Relaxed crystal structures

SrIrO3 (Pnma), relaxed in PBEsol:
{"group": "Pnma", "cell": {"a": 5.605, "b": 7.823, "c": 5.519}, "sites": [["Sr", "4c", 0.0411, 0.25, 0.4913], ["Ir", "4a", 0, 0, 0], ["O", "4c", 0.4761, 0.25, 0.5784], ["O", "8d", 0.208, 0.5403, 0.707]]}

Li2IrO3 (C2/c), no spin, relaxed in r2SCAN:
{"group": "C2/c", "cell": {"a": 8.086, "b": 5.887, "c": 9.613, "beta": 111.82}, "sites": [["Li", "8f", 0.0746, 0.1159, 0.4052], ["Li", "8f", 0.2494, 0.1333, 0.7439], ["Ir", "8f", 0.0784, 0.3936, 0.924], ["O", "4e", 0, 0.3733, 0.25], ["O", "4e", 0, 0.8241, 0.25], ["O", "8f", 0.1768, 0.1347, 0.0775], ["O", "8f", 0.178, 0.382, 0.5923]]}

ErIrO4 (P21/c), relaxed in r2SCAN:
{"group": "P2_1/c", "cell": {"a": 7.479, "b": 5.286, "c": 7.289, "beta": 98.57}, "sites": [["Er", "4e", 0.1513, 0.2199, 0.3895], ["Ir", "4e", 0.3375, 0.7287, 0.1986], ["O", "4e", 0.1098, 0.5244, 0.1762], ["O", "4e", 0.1878, 0.0152, 0.1183], ["O", "4e", 0.3317, 0.6184, 0.9432], ["O", "4e", 0.4378, 0.1008, 0.8068]]}

Cu2IrO6 (Pnnm), relaxed in r2SCAN:
{"group": "Pnnm", "cell": {"a": 4.377, "b": 5.331, "c": 8.04}, "sites": [["Cu", "4e", 0, 0, 0.1823], ["Ir", "2c", 0, 0.5, 0], ["O", "4g", 0.2032, 0.1645, 0], ["O", "8h", 0.2446, 0.6491, 0.164]]}
